Relaxed surfaces of MgLiAs (F-43m)

Miller indices refer to the conventional cell with roughly a = 6.2 Å. A slab's termination, or an adsorbate's site, needn't be the most stable one. Unless it was free, the lattice is the bulk crystal's, which may come from another functional.

A (111) slab (4 As, 4 Li and 4 Mg atoms), relaxed in r2SCAN with the first 6 atoms held:
12
Lattice="4.3589 0 0 -2.1795 3.7749 0 0 0 26.7767" pbc="T T F"
Li 2.179 1.258 10.719
As 0 0 11.609
Mg 0 2.517 12.499
Li 0 0 14.278
As 0 2.517 15.168
Mg 2.179 1.258 16.058
Li 0 2.517 7.199
As 2.179 1.258 8.053
Mg 0 0 8.867
Li 0 2.517 17.744
As 2.179 1.258 18.854
Mg 0 0 19.428

A (110) slab (7 As, 7 Li and 7 Mg atoms), relaxed in r2SCAN:
21
Lattice="4.3589 0 0 0 6.1644 0 0 0 27.3968" pbc="T T F"
As 2.179 1.568 7.119
Li 0 3.044 7.087
Mg 0 0.275 7.477
Mg 2.179 3.012 9.3
As 0 4.585 9.311
Li 2.179 6.124 9.369
As 2.179 1.519 11.529
Li 0 3.049 11.517
Mg 0 6.145 11.519
Mg 2.179 3.055 13.698
As 0 4.598 13.698
Li 2.179 6.143 13.698
As 2.179 1.519 15.868
Li 0 3.049 15.879
Mg 0 6.145 15.877
Li 2.179 6.124 18.027
Mg 2.179 3.012 18.097
As 0 4.585 18.086
Mg 0 0.275 19.919
As 2.179 1.568 20.278
Li 0 3.044 20.309

A (331) slab (10 As, 10 Li and 10 Mg atoms), relaxed in r2SCAN with the first 12 atoms held:
30
Lattice="4.3589 0 0 2.1795 9.5001 0 0 0 27.7551" pbc="T T F"
Li 4.359 4 11.403
As 2.179 2.5 11.756
Mg 4.359 1 12.11
Li 2.179 7.5 12.817
As 4.359 6 13.17
Mg 2.179 4.5 13.524
Li 2.179 1.5 14.231
As 0 0 14.585
Mg 4.359 8 14.938
Li 4.359 5 15.645
As 2.179 3.5 15.999
Mg 4.359 2 16.352
Li 4.359 3.135 7.103
As 2.18 1.58 7.468
Mg 4.359 0.42 8.082
Li 2.18 6.354 8.619
As 4.359 5.013 8.932
Mg 2.179 3.498 9.253
Li 2.18 0.522 9.984
As 2.179 8.495 10.327
Mg 4.359 6.98 10.628
Li 2.179 8.428 16.979
As 4.359 6.987 17.5
Mg 2.179 5.446 17.839
Li 2.18 2.594 18.449
As 4.359 1.001 18.877
Mg 4.359 9.165 18.851
Li 4.359 5.922 19.978
As 2.179 4.514 20.316
Mg 4.359 3.137 20.358

A (211) slab (20 As, 20 Li and 20 Mg atoms), relaxed in r2SCAN with the first 18 atoms held:
60
Lattice="8.7178 0 0 4.3589 10.6771 0 0 0 26.9031" pbc="T T F"
Li 4.359 1.78 12.193
Li 8.718 1.78 12.193
Mg 4.359 7.118 12.193
Mg 8.718 7.118 12.193
As 4.359 9.787 12.193
As 8.718 9.787 12.193
Mg 2.179 0 13.452
Mg 6.538 0 13.452
As 2.179 2.669 13.452
As 6.538 2.669 13.452
Li 2.179 5.339 13.452
Li 6.538 5.339 13.452
Mg 4.359 3.559 14.71
Mg 8.718 3.559 14.71
As 4.359 6.228 14.71
As 8.718 6.228 14.71
Li 4.359 8.898 14.71
Li 8.718 8.898 14.71
As 8.718 6.418 6.926
Li 8.718 9.174 6.994
Mg 8.718 4.067 7.508
As 6.594 9.812 8.382
As 10.842 9.812 8.382
Li 2.296 1.622 8.519
Li 6.422 1.622 8.519
Mg 6.935 7.317 8.534
Mg 10.501 7.317 8.534
Mg 4.359 10.467 9.474
As 8.718 2.611 9.563
As 4.359 2.661 9.652
Mg 8.718 10.619 9.687
Li 4.359 5.196 9.789
Li 8.718 5.329 9.91
Mg 2.223 3.511 10.904
Mg 6.495 3.511 10.904
As 6.512 6.205 10.897
As 10.923 6.205 10.897
Li 6.534 8.995 10.928
Li 10.901 8.995 10.928
Li 2.076 1.733 15.947
Li 6.642 1.733 15.947
Mg 6.532 7.081 16.01
Mg 10.903 7.081 16.01
As 6.545 9.774 15.984
As 10.89 9.774 15.984
Mg 4.359 0.162 16.822
As 4.359 2.67 17.222
Li 4.359 5.5 17.215
As 8.718 2.616 17.338
Mg 4.359 10.535 17.353
Li 8.718 5.775 17.591
Mg 2.194 3.813 18.078
Mg 6.524 3.813 18.078
As 6.504 6.277 18.514
As 10.932 6.277 18.514
Li 6.467 8.856 18.617
Li 10.968 8.856 18.617
Mg 4.359 7.232 19.518
Li 8.718 1.434 19.721
As 4.359 9.737 19.791
